Relaxed surfaces of Sc2GeTe4 (C2/m)

Miller indices refer to the conventional cell with roughly a = 15.5 Å, b = 4.2 Å, c = 7.2 Å, beta = 116.2°. A slab's termination, or an adsorbate's site, needn't be the most stable one. Unless it was free, the lattice is the bulk crystal's, which may come from another functional.

A (100) slab (4 Ge, 8 Sc and 16 Te atoms), relaxed in r2SCAN:
28
Lattice="7.2511 0 0 0 8.3304 0 0 0 28.831" pbc="T T F"
Ge 0.011 0 7.911
Te 2.465 0 9.144
Te 2.507 4.165 9.135
Te 6.164 2.067 9.344
Te 6.164 6.264 9.344
Sc 3.594 2.14 10.812
Sc 3.594 6.19 10.812
Sc 0.307 4.165 10.953
Sc 0.175 0 11.152
Te 4.982 4.165 12.497
Te 4.874 0 12.579
Te 1.359 2.102 12.697
Te 1.359 6.229 12.697
Ge 3.816 2.076 14.416
Ge 3.816 6.254 14.416
Te 6.273 2.102 16.134
Te 6.273 6.229 16.134
Te 2.758 0 16.252
Te 2.65 4.165 16.334
Sc 0.206 0 17.679
Sc 0.075 4.165 17.878
Sc 4.038 2.14 18.019
Sc 4.038 6.19 18.019
Te 1.469 2.067 19.487
Te 1.469 6.264 19.487
Te 5.168 0 19.687
Te 5.125 4.165 19.696
Ge 0.37 0 20.92

A (100) slab (2 Ge, 4 Sc and 8 Te atoms), relaxed in r2SCAN with the first 7 atoms held:
14
Lattice="4.1652 0 0 0 7.2511 0 0 0 27.1226" pbc="T T F"
Te 0 4.91 10.819
Te 2.083 1.357 10.999
Ge 2.083 3.816 12.707
Te 2.083 6.275 14.416
Te 0 2.723 14.595
Sc 0 0.15 16.053
Sc 2.083 4.048 16.327
Te 0 2.462 7.438
Te 2.083 6.158 7.74
Sc 2.083 3.581 9.036
Sc 0 0.229 9.233
Te 2.083 1.504 17.893
Te 0 5.125 18.067
Ge 0 0.314 19.281

A (40-1) slab (8 Ge, 16 Sc and 32 Te atoms), relaxed in r2SCAN:
56
Lattice="8.3304 0 0 2.0826 13.0768 0 0 0 30.3495" pbc="T T F"
Te 4.18 3.192 7.631
Te 8.322 3.15 7.73
Ge 8.327 0.385 7.784
Sc 2.162 4.86 8.744
Sc 6.172 4.883 8.783
Te 8.344 6.867 8.978
Te 4.152 6.997 9.101
Te 2.047 0.113 9.6
Te 6.28 0.107 9.602
Sc 4.169 2.079 10.289
Sc 8.325 2.102 10.553
Ge 2.063 6.97 11.207
Ge 6.218 7.017 11.251
Te 2.122 3.875 11.369
Te 6.206 3.867 11.387
Te 2.072 9.906 11.383
Te 6.248 9.93 11.401
Sc 4.133 11.723 12.195
Sc 8.355 11.73 12.206
Te 4.161 0.66 12.893
Te 8.331 0.705 13.094
Te 4.17 7 13.46
Te 8.318 7.01 13.496
Sc 2.077 9.009 14.23
Sc 6.244 9.018 14.247
Te 4.158 10.875 14.981
Te 8.33 10.875 14.988
Ge 2.097 0.802 15.172
Ge 6.233 0.804 15.177
Te 2.083 3.808 15.362
Te 6.255 3.808 15.369
Sc 4.169 5.665 16.102
Sc 8.336 5.674 16.119
Te 2.095 7.673 16.853
Te 6.243 7.683 16.889
Te 8.33 0.901 17.255
Te 4.17 0.946 17.457
Sc 2.058 2.953 18.144
Sc 6.28 2.96 18.154
Te 4.165 4.754 18.948
Te 8.341 4.777 18.966
Te 4.207 10.816 18.962
Te 8.291 10.808 18.981
Ge 4.195 7.666 19.098
Ge 8.35 7.714 19.142
Sc 2.088 12.581 19.797
Sc 6.244 12.604 20.06
Te 2.05 1.499 20.748
Te 6.284 1.494 20.749
Te 6.26 7.687 21.248
Te 2.069 7.817 21.372
Sc 4.241 9.8 21.566
Sc 8.251 9.823 21.606
Ge 8.334 1.221 22.565
Te 2.091 11.533 22.619
Te 6.233 11.492 22.718
